Relaxed point defects in Ca2Zr5N8 (C2/m)

Each is one defect in a periodic cell, named by the atoms that it adds and removes. Nearby atoms may have rearranged, and its site needn't be the most stable one. Unless it was free, the lattice is the bulk crystal's, which may come from another functional.

One interstitial He atom (Ca4HeN16Zr10), relaxed in r2SCAN with the lattice free:
31
Lattice="0 -6.5989 0 7.1821 1.6498 0.0032 0.1639 4.9492 8.728" pbc="T T T"
He 0.068 -3.318 0.077
N 4.824 -4.97 0.374
N 4.799 -1.664 0.371
Zr 2.709 -4.967 1.099
Zr 2.706 -1.666 1.093
N 0.847 -4.967 2.092
Ca 5.671 -3.32 2.058
N 0.844 -1.668 2.094
Ca 5.67 -0.016 2.056
N 3.279 -3.319 2.93
N 3.278 -0.019 2.929
Zr 1.063 -3.316 3.375
Zr 1.062 -0.018 3.372
N 5.978 -1.668 3.906
N 5.978 1.632 3.908
Zr 3.742 -1.665 4.427
Zr 3.739 1.634 4.432
N 1.494 -1.668 4.952
N 1.495 1.632 4.954
Zr 6.416 -0.017 5.489
Zr 6.415 3.281 5.487
N 4.197 -0.019 5.931
N 4.196 3.281 5.929
Ca 1.806 -0.02 6.802
N 6.631 1.633 6.768
Ca 1.805 3.284 6.8
N 6.627 4.931 6.769
Zr 4.767 1.632 7.765
Zr 4.763 4.934 7.759
N 2.675 1.629 8.487
N 2.648 4.935 8.485
